Relaxed surfaces of Cu2ZnSiTeSe3 (Cm)

Miller indices refer to the conventional cell with roughly a = 8.1 Å, b = 8.0 Å, c = 6.9 Å, beta = 125.0°. A slab's termination, or an adsorbate's site, needn't be the most stable one. Unless it was free, the lattice is the bulk crystal's, which may come from another functional.

A (001) slab (6 Cu, 9 Se, 3 Si, 3 Te and 3 Zn atoms), relaxed in r2SCAN with the first 13 atoms held:
24
Lattice="5.6374 0 0 -0.0596 5.6371 0 0 0 31.1928" pbc="T T F"
Te -0.022 5.6 11.355
Cu 1.428 1.542 12.774
Cu 4.051 4.193 12.774
Se 2.85 0.125 14.096
Se 5.483 2.786 14.096
Si 4.212 1.411 15.481
Zn 1.26 4.332 15.478
Se 5.513 0.123 16.896
Te 2.782 2.825 16.999
Cu 1.218 1.418 18.419
Cu 4.173 4.404 18.419
Se 2.65 0.01 19.74
Se 5.595 2.987 19.74
Cu 4.231 4.228 8.246
Se 2.589 0.03 8.4
Se 0.267 2.76 8.398
Zn 4.173 1.473 9.773
Si 1.417 4.195 9.826
Se 2.727 2.902 11.247
Si 1.328 4.263 21.118
Zn 4.125 1.507 21.175
Se 2.408 2.764 22.502
Te 0.19 0.172 22.773
Cu 4.008 4.233 22.913

A (010) slab (6 Cu, 9 Se, 3 Si, 3 Te and 3 Zn atoms), relaxed in r2SCAN:
24
Lattice="6.8866 0 0 -2.2948 6.5687 0 0 0 25.9335" pbc="T T F"
Se 4.713 4.168 7.019
Cu 2.699 3.742 7.867
Te 5.824 0.833 8.671
Si 5.49 3.342 8.92
Se 0.838 4.136 9.043
Zn 1.341 6.446 9.561
Cu 2.248 3.304 10.799
Se 4.496 4.1 10.897
Cu 4.352 6.533 10.923
Se 2.101 0.879 11.124
Si 3.293 0.124 12.967
Se 5.543 0.743 12.967
Zn 5.569 3.232 12.967
Te 1.149 4.167 12.967
Se 2.101 0.879 14.81
Se 4.496 4.1 15.037
Cu 4.352 6.533 15.01
Cu 2.248 3.304 15.134
Zn 1.341 6.446 16.372
Se 0.838 4.136 16.891
Si 5.49 3.342 17.013
Te 5.824 0.833 17.262
Cu 2.699 3.742 18.067
Se 4.713 4.168 18.915

A (001) slab (6 Cu, 9 Se, 3 Si, 3 Te and 3 Zn atoms), relaxed in r2SCAN with the first 11 atoms held:
24
Lattice="5.6374 0 0 -0.0596 5.6371 0 0 0 29.7733" pbc="T T F"
Te -0.022 5.6 11.355
Cu 1.428 1.542 12.774
Cu 4.051 4.193 12.774
Se 2.85 0.125 14.096
Se 5.483 2.786 14.096
Si 4.212 1.411 15.481
Zn 1.26 4.332 15.478
Se 5.513 0.123 16.896
Te 2.782 2.825 16.999
Cu 1.218 1.418 18.419
Cu 4.173 4.404 18.419
Cu 0.671 0.99 7.751
Cu 4.595 4.955 7.751
Se 0.015 3.045 8.359
Se 2.533 5.59 8.359
Zn 4.242 1.381 9.642
Si 1.424 4.169 9.873
Se 2.767 2.841 11.169
Se 2.651 0.011 19.709
Se 5.595 2.986 19.709
Si 1.337 4.256 21.134
Zn 4.087 1.535 21.182
Se 2.616 2.989 22.487
Te 5.628 0.009 22.672

A (221) slab (12 Cu, 18 Se, 6 Si, 6 Te and 6 Zn atoms), relaxed in r2SCAN with the first 16 atoms held:
48
Lattice="5.6374 0 0 -0.0316 15.8931 0 0 0 24.4594" pbc="T T F"
Cu 1.317 0.929 11.134
Se 5.532 2.865 11.21
Se 0.005 14.786 11.242
Zn 1.426 4.854 11.254
Te 5.541 6.995 11.253
Cu 1.467 8.994 11.253
Se 0.035 10.923 11.322
Si 1.306 12.875 11.324
Cu 4.09 10.86 13.136
Se 2.81 8.823 13.244
Se 2.668 12.796 13.212
Te 2.708 1.032 13.255
Cu 4.272 3.031 13.255
Se 2.84 4.96 13.324
Si 4.111 6.913 13.326
Zn 4.199 14.784 13.256
Se 0.162 6.874 6.924
Se 5.525 14.732 6.937
Te 5.454 2.912 7.143
Se 5.474 10.591 7.244
Cu 0.698 12.722 7.744
Cu 1.124 4.939 7.848
Zn 1.036 0.68 7.853
Si 0.788 8.699 8.033
Cu 4.505 7.001 8.931
Cu 4.527 14.93 9.066
Se 2.733 8.753 9.209
Te 2.709 13.021 9.242
Si 4.17 2.944 9.288
Se 2.965 4.942 9.279
Zn 4.177 10.909 9.31
Se 2.969 0.949 9.364
Se 0.052 2.919 15.223
Se 5.461 6.735 15.188
Zn 1.254 8.706 15.223
Si 1.266 0.942 15.332
Te 5.495 11.028 15.257
Se 0.06 14.808 15.301
Cu 1.608 4.855 15.438
Cu 1.712 12.854 15.505
Si 3.359 11.148 16.527
Cu 3.761 14.886 16.621
Zn 3.692 3.091 16.678
Cu 3.651 7.112 16.682
Se 2.556 0.939 17.201
Se 2.579 9.133 17.26
Se 2.807 12.993 17.646
Te 2.616 5.113 17.745

A (22-3) slab (12 Cu, 18 Se, 6 Si, 6 Te and 6 Zn atoms), relaxed in r2SCAN with the first 16 atoms held:
48
Lattice="5.6374 0 0 0.2069 16.0157 0 0 0 24.3615" pbc="T T F"
Zn 4.378 8.957 11.105
Se 0.184 10.97 11.104
Se 5.739 15.006 11.103
Si 4.171 0.879 11.18
Cu 4.21 5.072 11.154
Se 0.154 6.886 11.214
Te 5.6 2.952 11.259
Cu 4.479 12.961 11.272
Se 2.87 0.962 13.09
Se 2.787 4.998 13.09
Cu 1.465 11.081 13.14
Zn 1.633 14.965 13.092
Si 1.426 6.887 13.167
Te 2.855 8.96 13.246
Se 3.047 12.894 13.201
Cu 1.527 2.954 13.258
Te 5.595 7.021 6.738
Se 0.282 15.138 6.774
Se 0.09 3.086 7.248
Se 0.294 10.949 7.274
Zn 4.968 13.199 7.679
Cu 4.795 0.967 7.82
Cu 4.597 9.073 7.804
Si 4.874 5.053 7.995
Cu 1.204 15.017 8.934
Cu 1.155 6.812 8.984
Se 2.901 5.041 9.133
Zn 1.61 2.842 9.177
Se 2.724 8.878 9.172
Si 1.52 10.879 9.191
Se 2.897 0.78 9.261
Te 2.863 13.019 9.269
Zn 4.343 5.123 15.092
Se 0.139 7.075 15.058
Se 5.607 10.963 15.051
Se 5.648 2.87 15.155
Si 4.32 12.888 15.165
Te 5.664 15.04 15.218
Cu 3.835 1.15 15.328
Cu 4.119 9.005 15.47
Si 2.018 2.713 16.214
Cu 1.997 7.007 16.547
Zn 1.919 10.768 16.559
Cu 2.054 14.896 16.64
Se 3.129 12.859 17.096
Te 2.946 4.793 17.27
Se 2.668 0.929 17.406
Se 2.936 8.89 17.505
